Relaxed surfaces of TiTa2W2B4C3 (P-6m2)

Miller indices refer to the conventional cell with roughly a = 3.0 Å, c = 15.1 Å. A slab's termination, or an adsorbate's site, needn't be the most stable one. Unless it was free, the lattice is the bulk crystal's, which may come from another functional.

A (10-12) slab (20 B, 15 C, 10 Ta, 5 Ti and 10 W atoms), relaxed in PBEsol with the first 24 atoms held:
60
Lattice="2.9843 0 0 0 15.8777 0 0 0 27.7695" pbc="T T F"
B 1.492 12.415 11.571
W 1.492 7.582 11.729
C 0 5.976 12.087
Ta 0 1.409 12.337
B 0 12.12 12.381
B 1.492 15.414 12.604
Ta 1.492 10.262 12.652
C 0 8.593 12.989
W 0 4.089 13.26
B 0 15.148 13.423
C 1.492 2.517 13.63
Ti 1.492 13.354 13.716
B 0 11.574 14.015
W 0 6.74 14.173
C 1.492 5.134 14.531
Ta 1.492 0.568 14.781
B 1.492 11.279 14.824
B 0 14.573 15.047
Ta 0 9.421 15.096
C 1.492 7.752 15.432
W 1.492 3.248 15.704
B 1.492 14.307 15.867
C 0 1.676 16.074
Ti 0 12.512 16.16
Ta 0 3.061 7.517
B 1.492 1.324 7.668
B 0 0.927 8.354
W 0 5.701 8.547
C 1.492 4.189 8.793
Ti 1.492 15.039 8.818
B 0 13.342 9.103
W 0 8.352 9.436
C 1.492 6.782 9.708
B 1.492 12.902 9.74
Ta 1.492 2.245 9.887
B 0 0.371 10.097
Ta 0 11.152 10.234
C 1.492 9.437 10.515
B 1.492 0.099 10.941
W 1.492 4.905 10.862
C 0 3.337 11.204
Ti 0 14.205 11.26
B 1.492 10.738 16.486
W 1.492 5.918 16.589
C 0 4.326 16.908
B 0 10.44 17.33
Ta 0 15.589 17.319
Ta 1.492 8.599 17.534
B 1.492 13.723 17.65
C 0 6.95 17.87
W 0 2.433 18.078
C 1.492 0.913 18.229
B 0 13.311 18.333
Ti 1.492 11.647 18.609
W 0 5.061 18.974
C 1.492 3.579 19.072
B 0 9.906 19.072
B 1.492 9.434 19.753
Ta 0 7.663 19.964
C 1.492 6.179 20.054

A (10-13) slab (20 B, 15 C, 10 Ta, 5 Ti and 10 W atoms), relaxed in PBEsol with the first 21 atoms held:
60
Lattice="2.9843 0 0 1.4921 16.8967 0 0 0 25.7759" pbc="T T F"
W 1.492 4.238 11.054
C 2.984 2.629 11.193
Ta 2.984 10.434 11.345
B 1.492 12.312 11.346
C 1.492 8.734 11.437
Ta 2.984 0.533 12.05
B 2.984 15.538 12.043
W 1.492 6.729 12.341
C 2.984 5.088 12.463
Ti 2.984 13.339 12.846
B 1.492 15.157 12.815
B 1.492 11.535 12.884
W 2.984 3.052 13.351
C 1.492 1.443 13.489
Ta 1.492 9.248 13.642
B 2.984 11.126 13.642
C 2.984 7.548 13.733
B 1.492 14.353 14.339
Ta 2.984 16.244 14.346
W 2.984 5.543 14.637
C 1.492 3.902 14.759
B 1.492 1.106 7.411
Ta 2.984 2.839 7.499
W 1.492 8.83 7.942
B 2.984 0.619 8.036
C 2.984 7.383 8.056
Ti 2.984 15.697 8.245
B 1.492 13.97 8.263
W 2.984 5.4 8.841
B 2.984 13.436 8.821
C 1.492 3.84 8.855
C 2.984 9.881 9.115
Ta 1.492 11.614 9.081
Ta 1.492 1.727 9.737
B 1.492 16.725 9.68
W 2.984 7.891 10.119
C 1.492 6.225 10.219
B 2.984 12.725 10.549
Ti 1.492 14.532 10.53
B 2.984 16.336 10.476
Ti 1.492 12.144 15.148
B 2.984 10.348 15.208
B 2.984 13.963 15.157
W 1.492 1.91 15.579
C 2.984 0.284 15.73
Ta 2.984 8.072 15.935
C 1.492 6.377 16.041
B 1.492 9.931 16.002
Ta 1.492 15.053 16.731
B 2.984 13.174 16.823
W 1.492 4.352 16.915
C 2.984 2.716 16.972
Ti 2.984 10.954 17.435
B 1.492 12.662 17.425
B 1.492 9.156 17.646
W 2.984 0.75 17.733
C 2.984 16.273 17.811
C 2.984 5.308 18.058
Ta 1.492 6.813 18.203
B 2.984 8.587 18.253

A (20-25) slab (36 B, 27 C, 18 Ta, 9 Ti and 18 W atoms), relaxed in PBEsol with the first 40 atoms held:
108
Lattice="2.9843 0 0 1.4921 32.6883 0 0 0 26.7691" pbc="T T F"
C 2.984 2.99 11.196
B 1.492 15.601 11.934
B 1.492 28.493 11.855
Ta 2.984 26.62 11.987
W 1.492 7.161 12.053
Ti 2.984 13.79 12.092
W 1.492 20.419 12.131
Ta 2.984 0.96 12.198
C 1.492 24.93 12.197
C 2.984 5.533 12.29
B 1.492 11.993 12.257
B 2.984 31.761 12.323
C 2.984 18.823 12.383
B 2.984 11.638 13.042
B 1.492 31.435 13.121
Ta 1.492 9.765 13.173
W 1.492 22.994 13.24
W 2.984 3.564 13.318
Ti 2.984 29.623 13.279
C 2.984 8.075 13.384
Ta 2.984 16.794 13.385
B 1.492 27.826 13.444
B 1.492 14.906 13.51
C 2.984 21.366 13.477
C 1.492 1.969 13.57
B 2.984 27.471 14.229
B 2.984 14.58 14.308
W 2.984 6.139 14.427
Ta 1.492 25.598 14.36
Ti 1.492 12.768 14.466
W 2.984 19.397 14.505
B 2.984 10.971 14.631
C 2.984 23.909 14.571
Ta 2.984 32.627 14.572
C 1.492 4.511 14.664
B 1.492 30.739 14.697
C 1.492 17.802 14.757
B 1.492 10.616 15.416
Ta 2.984 8.743 15.547
B 2.984 30.413 15.495
B 1.492 1.22 7.534
Ta 2.984 2.963 7.513
B 2.984 0.771 8.188
Ti 2.984 31.658 8.52
W 2.984 5.531 8.736
B 1.492 17.042 8.728
Ta 2.984 18.778 8.684
W 1.492 24.785 8.705
B 1.492 29.934 8.663
C 1.492 4.002 8.861
C 2.984 23.348 8.919
B 2.984 29.442 9.259
B 2.984 16.602 9.389
Ta 1.492 27.641 9.644
Ti 1.492 14.82 9.725
Ta 1.492 1.98 9.815
W 2.984 8.105 9.822
W 2.984 21.425 9.841
C 2.984 25.914 9.8
B 2.984 0.089 9.885
B 2.984 13.109 9.872
C 1.492 6.519 9.978
C 1.492 19.869 9.966
B 1.492 12.619 10.473
B 2.984 32.443 10.705
Ta 2.984 10.833 10.829
W 2.984 23.999 10.941
Ti 1.492 30.65 10.885
W 1.492 4.564 10.983
C 1.492 9.105 10.99
Ta 1.492 17.824 10.995
B 2.984 28.851 11.032
B 2.984 15.93 11.094
C 1.492 22.343 11.157
W 1.492 2.581 15.621
W 2.984 21.996 15.587
Ti 1.492 28.596 15.652
C 1.492 7.063 15.766
C 1.492 20.385 15.785
B 2.984 26.811 15.845
C 2.984 0.971 15.885
Ta 1.492 15.75 15.855
B 2.984 13.868 16.046
B 1.492 13.399 16.684
Ta 2.984 24.6 16.73
B 1.492 26.454 16.666
W 1.492 5.11 16.785
Ti 2.984 11.712 16.816
C 2.984 16.884 16.848
W 1.492 18.411 16.813
C 1.492 22.933 16.942
C 2.984 3.481 16.956
Ta 1.492 31.605 17.022
B 1.492 9.949 17.143
B 2.984 29.744 17.24
B 2.984 9.434 17.802
W 2.984 1.572 17.851
C 2.984 6.146 17.856
Ta 1.492 7.658 17.896
C 2.984 19.482 17.889
W 1.492 20.967 17.901
B 1.492 29.276 17.878
C 1.492 0.206 18.021
Ti 2.984 27.575 18.021
B 1.492 25.8 18.366
B 2.984 25.278 19.008
C 2.984 22.005 19.06
Ta 1.492 23.492 19.081

A (10-15) slab (24 B, 18 C, 12 Ta, 6 Ti and 12 W atoms), relaxed in PBEsol with the first 24 atoms held:
72
Lattice="2.9843 0 0 1.4921 19.8083 0 0 0 25.565" pbc="T T F"
C 1.492 3.853 11.368
C 2.984 0.069 11.521
B 2.984 7.929 11.465
B 1.492 12.018 11.576
Ta 2.984 5.528 11.673
C 2.984 16.094 11.674
W 1.492 1.694 11.782
Ti 1.492 9.692 11.847
W 1.492 17.691 11.912
Ta 2.984 13.857 12.021
B 1.492 7.355 12.108
B 2.984 11.468 12.239
C 2.984 2.167 13.326
B 1.492 6.243 13.424
B 2.984 10.332 13.534
C 2.984 18.191 13.479
Ta 1.492 3.842 13.631
C 1.492 14.408 13.632
W 2.984 0.008 13.741
Ti 2.984 8.006 13.806
W 2.984 16.005 13.871
Ta 1.492 12.171 13.98
B 2.984 5.669 14.067
B 1.492 9.782 14.197
C 1.492 7.175 7.548
B 2.984 11.368 7.514
B 1.492 15.582 7.647
C 2.984 3.451 7.737
Ta 2.984 8.737 7.774
C 2.984 19.564 7.836
Ti 1.492 13.056 7.896
W 1.492 4.93 7.95
B 1.492 10.714 7.958
W 2.984 1.173 8.078
B 2.984 14.938 8.124
Ta 2.984 17.322 8.072
B 1.492 9.616 9.426
C 2.984 5.468 9.452
B 2.984 13.738 9.525
C 1.492 1.705 9.619
Ta 1.492 7.191 9.712
C 1.492 17.768 9.719
W 2.984 3.339 9.856
Ti 2.984 11.373 9.851
Ta 1.492 15.555 10.023
W 2.984 19.366 9.979
B 2.984 9.035 10.094
B 1.492 13.166 10.221
C 1.492 0.478 15.333
B 2.984 4.552 15.424
C 1.492 16.515 15.419
B 1.492 8.641 15.516
Ta 2.984 2.162 15.599
C 2.984 12.753 15.575
W 2.984 18.14 15.666
Ti 1.492 6.313 15.785
W 1.492 14.358 15.786
Ta 2.984 10.501 15.967
B 1.492 3.954 16.1
B 2.984 8.066 16.199
C 1.492 18.556 17.215
C 2.984 14.921 17.32
Ta 1.492 0.389 17.522
B 1.492 2.798 17.51
C 1.492 11.211 17.524
W 1.492 16.473 17.505
W 2.984 12.72 17.628
Ti 2.984 4.634 17.729
B 2.984 6.986 17.749
Ta 1.492 8.798 17.806
B 2.984 2.081 17.96
B 1.492 6.338 18.146

A (0001) slab (4 B, 3 C, 2 Ta, 1 Ti and 2 W atoms), relaxed in PBEsol with the first 4 atoms held:
12
Lattice="2.9843 0 0 -1.4921 2.5844 0 0 0 28.3272" pbc="T T F"
C 0 1.723 12.188
W 0 0 13.554
C 0 1.723 14.956
W 0 0 16.358
Ti 0 0 7.499
B 1.492 0.861 9.026
B 0 1.723 9.018
Ta 0 0 10.714
C 0 1.723 17.705
Ta 0 0 19.207
B 1.492 0.861 20.795
B 0 1.723 20.841

A (10-11) slab (20 B, 15 C, 10 Ta, 5 Ti and 10 W atoms), relaxed in PBEsol with the first 21 atoms held:
60
Lattice="2.9843 0 0 1.4921 15.2337 0 0 0 27.1252" pbc="T T F"
B 1.492 0.847 11.412
Ta 1.492 11.134 11.434
C 2.984 6.813 11.565
C 2.984 9.541 12.034
Ti 1.492 14.357 11.989
Ta 2.984 2.346 12.544
B 2.984 12.648 12.569
W 2.984 5.139 13.025
B 1.492 0.54 13.107
B 1.492 12.486 13.416
W 2.984 7.902 13.501
C 1.492 3.647 13.642
B 2.984 0.409 13.959
Ta 2.984 10.696 13.981
C 1.492 6.375 14.112
Ti 2.984 13.918 14.536
C 1.492 9.102 14.581
Ta 1.492 1.907 15.091
B 1.492 12.209 15.116
W 1.492 4.701 15.572
B 2.984 0.101 15.654
Ta 2.984 3.231 7.523
B 2.984 13.458 7.624
B 1.492 1.52 7.942
W 2.984 5.978 8.123
B 1.492 13.318 8.176
C 1.492 4.524 8.612
W 2.984 8.725 8.585
B 2.984 1.293 8.723
Ta 2.984 11.551 8.897
C 1.492 7.228 9.104
Ti 2.984 14.837 9.358
C 1.492 9.952 9.512
Ta 1.492 2.785 9.994
B 1.492 13.09 9.956
B 2.984 0.98 10.524
W 1.492 5.56 10.535
B 2.984 12.924 10.814
W 1.492 8.339 10.998
C 2.984 4.071 11.122
W 1.492 7.483 16.016
B 2.984 12.046 15.978
C 2.984 3.211 16.154
Ta 1.492 10.289 16.54
B 2.984 15.195 16.55
C 2.984 5.966 16.592
C 2.984 8.703 17.11
Ti 1.492 13.452 17.101
Ta 2.984 1.474 17.735
B 2.984 11.766 17.724
W 2.984 4.281 18.032
C 1.492 2.814 18.427
B 2.984 14.916 18.361
W 2.984 7.018 18.515
B 1.492 11.586 18.605
C 1.492 5.583 18.841
Ta 2.984 9.74 19.083
B 1.492 14.634 19.114
C 1.492 8.331 19.407
Ti 2.984 13.066 19.586

A (20-23) slab (36 B, 27 C, 18 Ta, 9 Ti and 18 W atoms), relaxed in PBEsol with the first 43 atoms held:
108
Lattice="2.9843 0 0 1.4921 31.0106 0 0 0 27.4949" pbc="T T F"
B 1.492 15.856 11.617
Ti 1.492 29.718 11.637
B 2.984 12.555 11.654
C 2.984 6.406 11.846
W 2.984 20.447 11.912
Ta 1.492 10.724 12.071
B 2.984 27.968 12.075
C 1.492 18.909 12.405
Ta 2.984 1.874 12.455
C 2.984 9.087 12.538
B 2.984 15.656 12.455
W 2.984 23.162 12.613
B 1.492 0.028 12.868
Ti 1.492 13.89 12.888
B 1.492 27.737 12.905
C 1.492 21.589 13.097
W 2.984 4.618 13.163
B 2.984 12.139 13.326
Ta 2.984 25.906 13.322
C 1.492 3.08 13.656
Ta 1.492 17.056 13.706
B 1.492 30.838 13.706
C 1.492 24.269 13.789
W 2.984 7.333 13.864
B 2.984 15.21 14.119
Ti 2.984 29.072 14.14
B 1.492 11.909 14.156
C 1.492 5.76 14.348
W 1.492 19.8 14.415
Ta 2.984 10.078 14.573
B 1.492 27.321 14.577
C 2.984 18.262 14.907
Ta 1.492 1.228 14.957
C 1.492 8.44 15.04
B 1.492 15.009 14.957
W 1.492 22.515 15.116
Ti 2.984 13.244 15.391
B 2.984 27.091 15.407
B 1.492 30.392 15.37
C 2.984 20.942 15.599
W 1.492 3.972 15.666
B 1.492 11.493 15.828
Ta 1.492 25.26 15.824
Ta 2.984 3.14 7.523
B 1.492 1.419 7.81
W 2.984 5.852 8.353
B 2.984 1.078 8.526
B 2.984 13.359 8.485
C 1.492 4.363 8.705
Ta 1.492 18.335 8.763
W 2.984 8.553 9.032
B 1.492 13.17 9.028
B 2.984 16.596 9.059
Ti 2.984 30.364 9.127
C 1.492 7.017 9.432
B 1.492 28.696 9.544
Ta 2.984 11.355 9.595
W 1.492 21.046 9.556
B 1.492 16.312 9.824
Ta 1.492 2.51 9.949
C 2.984 19.551 9.934
C 1.492 9.704 10.05
B 2.984 28.307 10.213
B 2.984 0.657 10.307
Ti 2.984 14.583 10.323
W 1.492 23.759 10.258
C 2.984 22.223 10.634
W 1.492 5.238 10.715
B 1.492 12.792 10.785
Ta 1.492 26.603 10.841
B 1.492 0.453 11.169
C 2.984 3.703 11.175
Ta 2.984 17.707 11.192
C 2.984 24.917 11.261
W 1.492 7.972 11.405
C 2.984 2.438 16.126
B 2.984 30.171 16.246
W 1.492 6.703 16.337
Ta 2.984 16.395 16.304
C 2.984 23.644 16.284
B 2.984 11.267 16.709
Ti 1.492 28.389 16.652
C 2.984 5.142 16.782
B 1.492 14.566 16.779
W 2.984 19.166 16.858
Ta 1.492 9.45 17.066
C 1.492 17.667 17.116
B 2.984 26.653 17.126
C 2.984 7.832 17.532
B 2.984 14.209 17.492
Ta 2.984 0.57 17.556
W 2.984 21.856 17.567
C 1.492 20.396 17.781
Ti 1.492 12.567 17.89
B 1.492 26.402 17.984
B 2.984 29.74 18.031
W 2.984 3.345 18.087
Ta 2.984 24.533 18.333
C 1.492 1.843 18.358
B 2.984 10.875 18.489
C 1.492 23.104 18.55
W 2.984 6.035 18.783
B 1.492 29.393 18.754
C 1.492 4.563 18.993
Ti 2.984 27.791 19.094
B 1.492 10.462 19.209
Ta 2.984 8.711 19.559
C 1.492 7.237 19.769

A (1 1 -2 10) slab (40 B, 30 C, 20 Ta, 10 Ti and 20 W atoms), relaxed in PBEsol:
120
Lattice="5.1689 0 0 0 21.1667 0 0 0 24.8017" pbc="T T F"
Ta 5.123 8.239 7.542
B 0.829 10.597 7.467
B 4.348 10.585 7.473
Ti 5.154 12.783 7.541
C 4.385 6.199 7.562
B 0.796 15.208 7.603
B 4.315 15.167 7.606
C 4.387 2.204 7.873
W 5.148 4.146 7.854
Ta 5.127 17.394 7.882
C 4.331 19.497 7.869
W 0.02 0.157 7.959
B 1.729 9.454 8.386
B 3.446 9.466 8.408
Ta 2.641 7.131 8.545
Ti 2.573 11.699 8.507
B 1.691 13.973 8.469
B 3.431 13.983 8.48
C 1.689 4.977 8.719
Ta 2.503 16.232 8.747
W 2.59 3.018 8.811
C 1.646 18.247 8.913
W 2.552 20.224 8.872
C 1.692 1.027 8.957
Ta 0.035 6.193 9.641
B 0.876 8.437 9.628
Ti 0.001 10.642 9.65
B 0.856 12.884 9.624
B 4.288 12.872 9.621
C 4.312 4.075 9.737
B 4.3 8.458 9.658
Ta 5.166 15.098 9.841
C 4.323 17.231 9.843
C 4.322 0.077 9.881
W 0.026 2.09 9.884
W 0.001 19.239 9.906
Ta 2.591 5.13 10.731
B 3.451 7.388 10.749
Ti 2.585 9.593 10.691
B 1.719 11.783 10.691
B 3.446 11.793 10.702
C 1.752 3.048 10.819
B 1.727 7.4 10.766
Ta 2.577 14.049 10.811
W 2.589 1.028 10.897
C 1.74 16.134 10.86
W 2.584 18.143 10.869
C 1.747 20.177 10.903
Ti 0.005 8.536 11.85
B 0.867 10.739 11.813
B 4.308 10.727 11.808
W 0.012 0 11.934
C 4.316 2.033 11.886
Ta 0.007 4.101 11.866
B 0.871 6.348 11.883
B 4.31 6.359 11.895
Ta 0.004 12.973 11.9
C 4.303 15.077 11.896
W 0.008 17.092 11.879
C 4.307 19.142 11.92
C 1.718 0.96 12.906
Ta 2.588 3.063 12.902
B 1.726 9.678 12.907
B 3.455 9.689 12.919
Ta 2.591 11.936 12.936
C 1.731 14.004 12.915
W 2.596 16.037 12.868
C 1.722 18.061 12.882
W 2.593 20.111 12.923
B 1.723 5.31 12.994
B 3.452 5.298 12.988
Ti 2.59 7.501 12.952
W 0.004 15.009 13.904
C 4.332 17.026 13.899
W 0 19.06 13.933
C 4.324 21.069 13.941
Ta 5.162 1.988 13.991
B 4.312 8.637 14.036
C 4.337 12.989 13.983
B 0.861 4.244 14.1
B 4.303 4.254 14.11
Ti 0 6.444 14.11
B 0.867 8.649 14.053
Ta 0.007 10.907 14.071
W 2.611 13.947 14.918
C 1.738 15.96 14.921
W 2.585 17.964 14.896
Ta 2.581 0.939 14.961
C 1.739 19.973 14.959
B 1.715 7.579 15.144
C 1.728 11.962 15.064
B 1.703 3.165 15.181
B 3.441 3.153 15.177
Ti 2.586 5.395 15.152
B 3.461 7.6 15.174
Ta 2.62 9.844 15.161
C 4.276 15.01 15.844
W 5.137 16.979 15.93
C 4.23 18.957 15.889
W 0.006 13.019 15.991
C 4.273 11.06 16.083
Ta 5.088 20.971 16.055
B 0.847 2.054 16.322
B 4.275 2.064 16.333
Ti 5.158 4.338 16.295
Ta 0.057 8.905 16.257
B 0.862 6.571 16.394
B 4.313 6.583 16.415
W 2.604 15.88 16.843
W 2.564 11.891 16.947
C 1.803 13.833 16.928
C 1.747 17.707 16.933
Ta 2.543 19.81 16.92
B 3.38 0.828 17.199
B 1.73 0.869 17.196
C 1.801 9.838 17.239
Ti 2.57 3.254 17.26
B 3.414 5.44 17.335
B 1.763 5.452 17.329
Ta 2.538 7.798 17.26

A (11-20) slab (28 B, 21 C, 14 Ta, 7 Ti and 14 W atoms), relaxed in PBEsol:
84
Lattice="5.1689 0 0 0 15.0128 0 0 0 23.8528" pbc="T T F"
Ti 0.009 0 7.365
B 1.744 1.606 7.365
B 3.462 1.655 7.367
B 1.744 13.407 7.365
B 3.462 13.358 7.367
Ta 0.052 3.191 7.471
Ta 0.052 11.822 7.471
C 1.557 4.736 7.673
W 0.114 6.099 7.68
W 0.114 8.914 7.68
C 1.557 10.277 7.673
C 1.562 7.506 7.772
Ti 2.593 0 8.811
B 4.309 1.544 8.884
B 0.87 1.567 8.872
Ta 2.579 3.241 8.87
C 4.303 4.678 8.936
C 4.303 10.335 8.936
Ta 2.579 11.772 8.87
B 0.87 13.446 8.872
B 4.309 13.468 8.884
W 2.583 6.087 9
C 4.287 7.506 9.029
W 2.583 8.926 9
Ti 0.004 0 10.403
B 1.722 1.566 10.402
B 3.453 1.58 10.403
Ta 0.005 3.229 10.421
Ta 0.005 11.784 10.421
B 1.722 13.446 10.402
B 3.453 13.432 10.403
C 1.734 4.711 10.456
W 0.007 6.083 10.467
C 1.722 7.506 10.48
W 0.007 8.93 10.467
C 1.734 10.302 10.456
Ti 2.582 0 11.926
B 0.863 1.578 11.926
B 4.305 1.565 11.926
Ta 2.588 3.236 11.926
C 4.315 4.705 11.926
W 2.604 6.087 11.926
C 4.309 7.506 11.926
W 2.604 8.926 11.926
C 4.315 10.308 11.926
Ta 2.588 11.777 11.926
B 0.863 13.435 11.926
B 4.305 13.448 11.926
Ti 0.004 0 13.45
B 3.453 1.58 13.449
Ta 0.005 3.229 13.431
C 1.734 4.711 13.397
W 0.007 6.083 13.386
C 1.722 7.506 13.373
W 0.007 8.93 13.386
C 1.734 10.302 13.397
Ta 0.005 11.784 13.431
B 3.453 13.432 13.449
B 1.722 1.566 13.451
B 1.722 13.446 13.451
C 4.287 7.506 14.824
C 4.303 4.678 14.917
W 2.583 6.087 14.853
W 2.583 8.926 14.853
C 4.303 10.335 14.917
Ti 2.593 0 15.042
B 4.309 1.544 14.969
B 0.87 1.567 14.98
Ta 2.579 3.241 14.983
Ta 2.579 11.772 14.983
B 0.87 13.446 14.98
B 4.309 13.468 14.969
C 1.562 7.506 16.08
C 1.557 4.736 16.18
W 0.114 6.099 16.173
W 0.114 8.914 16.173
C 1.557 10.277 16.18
Ta 0.052 3.191 16.382
Ta 0.052 11.822 16.382
Ti 0.009 0 16.488
B 1.744 1.606 16.488
B 3.462 1.655 16.485
B 1.744 13.407 16.488
B 3.462 13.358 16.485

A (20-21) slab (36 B, 27 C, 18 Ta, 9 Ti and 18 W atoms), relaxed in PBEsol with the first 43 atoms held:
108
Lattice="2.9843 0 0 1.4921 30.1367 0 0 0 27.5042" pbc="T T F"
B 1.492 1.063 11.584
Ta 2.984 11.256 11.597
C 1.492 4.204 11.855
Ti 2.984 14.514 11.878
C 1.492 6.962 12.092
Ta 2.984 17.772 12.158
B 1.492 27.95 12.169
C 1.492 9.719 12.329
B 2.984 1.004 12.444
W 2.984 20.596 12.401
B 1.492 12.861 12.6
W 2.984 23.39 12.641
B 1.492 16.02 12.872
Ta 2.984 26.214 12.885
C 1.492 19.161 13.142
Ti 2.984 29.472 13.165
Ta 1.492 2.593 13.445
C 1.492 21.919 13.38
B 2.984 12.771 13.457
C 1.492 24.677 13.617
W 1.492 5.417 13.688
B 2.984 15.962 13.731
W 1.492 8.211 13.929
B 1.492 27.818 13.887
B 2.984 0.841 14.159
Ta 1.492 11.035 14.172
C 2.984 3.982 14.43
Ti 1.492 14.293 14.452
C 2.984 6.74 14.667
Ta 1.492 17.55 14.733
B 2.984 27.729 14.744
C 2.984 9.498 14.904
B 1.492 0.783 15.019
W 1.492 20.375 14.976
B 2.984 12.639 15.175
W 1.492 23.168 15.216
B 2.984 15.799 15.447
Ta 1.492 25.992 15.459
C 2.984 18.94 15.717
Ti 1.492 29.25 15.74
Ta 2.984 2.371 16.02
B 1.492 12.549 16.032
C 2.984 21.698 15.954
B 1.492 13.263 7.587
B 1.492 16.471 7.859
B 2.984 13.126 8.157
Ta 1.492 3.04 8.372
B 2.984 16.503 8.446
W 1.492 5.84 8.727
B 2.984 1.373 8.942
B 1.492 28.223 8.911
W 1.492 8.617 8.96
Ta 1.492 11.462 9.03
Ti 1.492 14.739 9.225
C 2.984 4.431 9.335
B 2.984 28.128 9.479
C 2.984 7.17 9.6
Ta 1.492 17.996 9.585
B 1.492 1.218 9.743
C 2.984 9.918 9.779
B 2.984 13.07 9.963
W 1.492 20.815 9.98
B 2.984 16.257 10.237
W 1.492 23.589 10.218
Ta 1.492 26.437 10.331
Ti 1.492 29.733 10.522
C 2.984 19.393 10.571
B 1.492 12.987 10.828
C 2.984 22.137 10.85
Ta 2.984 2.816 10.866
C 2.984 24.887 11.047
B 1.492 16.195 11.103
W 2.984 5.63 11.164
B 2.984 28.045 11.274
W 2.984 8.435 11.398
W 2.984 5.199 16.223
C 2.984 24.476 16.179
B 1.492 15.733 16.351
W 2.984 8.007 16.465
B 2.984 27.589 16.511
B 1.492 0.621 16.784
Ta 2.984 10.848 16.752
C 1.492 3.746 16.971
Ti 2.984 14.042 17.046
C 1.492 6.534 17.15
C 1.492 9.314 17.449
Ta 2.984 17.334 17.408
B 1.492 27.504 17.402
W 2.984 20.157 17.493
B 2.984 0.553 17.675
W 2.984 22.929 17.743
B 1.492 12.416 17.803
C 1.492 18.725 17.999
Ta 2.984 25.699 18.049
B 1.492 15.602 18.179
C 1.492 21.525 18.202
Ti 2.984 29.038 18.251
C 1.492 24.327 18.5
Ta 1.492 2.236 18.615
W 1.492 5.008 18.742
B 2.984 12.31 18.696
W 1.492 7.762 18.981
B 2.984 15.385 18.953
C 2.984 3.523 19.279
Ta 1.492 10.511 19.329
C 2.984 6.336 19.42
Ti 1.492 13.863 19.555
C 2.984 9.128 19.766
